Relaxed structures: P21/m Ta2Se3(10-1) on F-43m BeTe(110)

2 cells of Ta2Se3(10-1) on 3 of BeTe(110), with [010] along [1-1-2]; the film is strained by +1.2% and −1.4% in the plane and +0.3% along its normal. The learned potential PET-MAD placed the film on the substrate, for up to three pairs of terminations. DFT then relaxed up to 6 Å on each side of the interface, with the rest of the substrate held and the rest of the film rigid, and the same atoms of each slab alone.

The interface (30 Be, 24 Se, 16 Ta and 30 Te atoms), relaxed in r2SCAN+rVV10:
100
Lattice="3.9915 5.6448 0 -7.983 5.6448 0 0 0 44.8" pbc="T T F"
Te 0.005 1.301 7.062
Te -3.986 6.946 7.062
Te 0.005 6.946 7.062
Be -1.99 2.413 7.703
Be -5.982 8.058 7.703
Be -1.99 8.058 7.703
Be 0.002 0.013 9.144
Be -3.989 5.658 9.144
Be 0.002 5.658 9.144
Te -5.985 4.237 9.226
Te -1.993 4.237 9.226
Te 1.998 4.237 9.226
Te 0.002 1.399 11.191
Be -1.994 2.812 11.217
Te -3.989 7.044 11.191
Te 0.002 7.044 11.191
Be -5.985 8.457 11.217
Be -1.994 8.457 11.217
Be 0 0 13.187
Te -5.987 4.234 13.187
Te -1.996 4.234 13.187
Te 1.996 4.234 13.187
Be -3.991 5.645 13.187
Be 0 5.645 13.187
Te 0 1.411 15.183
Be -1.996 2.822 15.183
Be 1.996 2.822 15.183
Te -3.991 7.056 15.183
Te 0 7.056 15.183
Be -1.996 8.467 15.183
Be 0 0 17.179
Te -5.987 4.234 17.179
Te -1.996 4.234 17.179
Te 1.996 4.234 17.179
Be -3.991 5.645 17.179
Be 0 5.645 17.179
Te 0 1.411 19.174
Be -1.996 2.822 19.174
Be 1.996 2.822 19.174
Te -3.991 7.056 19.174
Te 0 7.056 19.174
Be -1.996 8.467 19.174
Be -0.002 0.002 21.156
Te -1.998 4.223 21.194
Te 2 4.226 21.163
Be -3.992 5.638 21.152
Be 0.006 5.637 21.153
Te -2 9.871 21.171
Te -3.986 7.064 23.143
Te 0.001 1.429 23.158
Be -1.994 2.836 23.246
Te 0.01 7.061 23.155
Be -5.979 8.473 23.173
Be -1.987 8.473 23.193
Be -4.004 5.285 24.707
Be 0.023 5.26 24.699
Be -3.975 10.914 24.692
Te 2.021 4.111 25.231
Te -2.001 4.172 25.344
Te -1.99 9.757 25.261
Se -6.089 6.745 28.18
Se -1.645 1.434 28.329
Se 0.358 4.315 28.357
Se -4.02 9.515 28.481
Se -4.631 3.603 28.693
Se -2.646 6.414 28.672
Ta -2.151 3.952 29.165
Ta -0.156 6.783 29.201
Ta 0.429 2.159 29.938
Ta 2.306 4.946 29.989
Ta -6.347 5.088 30.126
Ta -4.642 7.582 30.127
Ta -3.96 3.131 31.197
Ta -1.987 5.928 31.191
Se -1.444 3.451 31.553
Se 0.515 6.29 31.586
Se -0.109 0.38 31.695
Se 1.879 3.186 31.769
Se -2.564 8.483 31.882
Se -4.539 5.646 31.973
Se -3.831 3.024 34.25
Se -1.835 5.846 34.25
Se -0.329 2.664 34.368
Se 1.667 5.486 34.368
Se -6.977 5.248 34.551
Se -4.981 8.07 34.551
Ta -4.433 5.567 34.893
Ta -2.437 8.389 34.893
Ta -1.876 3.76 36.04
Ta 0.12 6.583 36.04
Ta -0.871 0.927 36.144
Ta 1.124 3.75 36.144
Ta -6.279 4.762 36.91
Ta -4.283 7.584 36.91
Se -3.806 5.127 37.445
Se -1.81 7.95 37.445
Se -6.773 7.223 37.74
Se -4.778 10.045 37.74
Se -2.401 2.018 37.857
Se -0.405 4.841 37.857

The strained slab of P21/m Ta2Se3(10-1) alone (24 Se and 16 Ta atoms), relaxed in r2SCAN+rVV10:
40
Lattice="3.9915 5.6448 0 -7.983 5.6448 0 0 0 23.04" pbc="T T F"
Se -1.68 1.456 6.747
Se -6.102 6.69 6.68
Se 0.348 4.279 6.818
Se -4.042 9.468 6.927
Se -4.644 3.575 7.188
Se -2.647 6.357 7.182
Ta -2.16 3.904 7.697
Ta -0.164 6.747 7.691
Ta 0.349 2.053 8.42
Ta 2.407 5.09 8.447
Ta -6.468 5.039 8.611
Ta -4.623 7.51 8.602
Ta -3.973 3.095 9.7
Ta -1.989 5.898 9.697
Se 1.879 3.199 10.126
Se -1.458 3.414 10.074
Se 0.523 6.262 10.072
Se -0.108 0.379 10.274
Se -4.57 5.612 10.449
Se -2.59 8.442 10.369
Se -3.855 2.993 12.739
Se -1.859 5.816 12.739
Se -0.353 2.633 12.856
Se 1.643 5.456 12.856
Se -7 5.218 13.04
Se -5.005 8.04 13.04
Ta -4.456 5.537 13.382
Ta -2.461 8.359 13.382
Ta -1.899 3.73 14.529
Ta 0.096 6.552 14.529
Ta -0.895 0.897 14.633
Ta 1.101 3.72 14.633
Ta -6.303 4.732 15.399
Ta -4.307 7.554 15.399
Se -3.829 5.097 15.934
Se -1.833 7.919 15.934
Se -6.797 7.192 16.229
Se -4.801 10.015 16.229
Se -2.425 1.988 16.345
Se -0.429 4.81 16.345
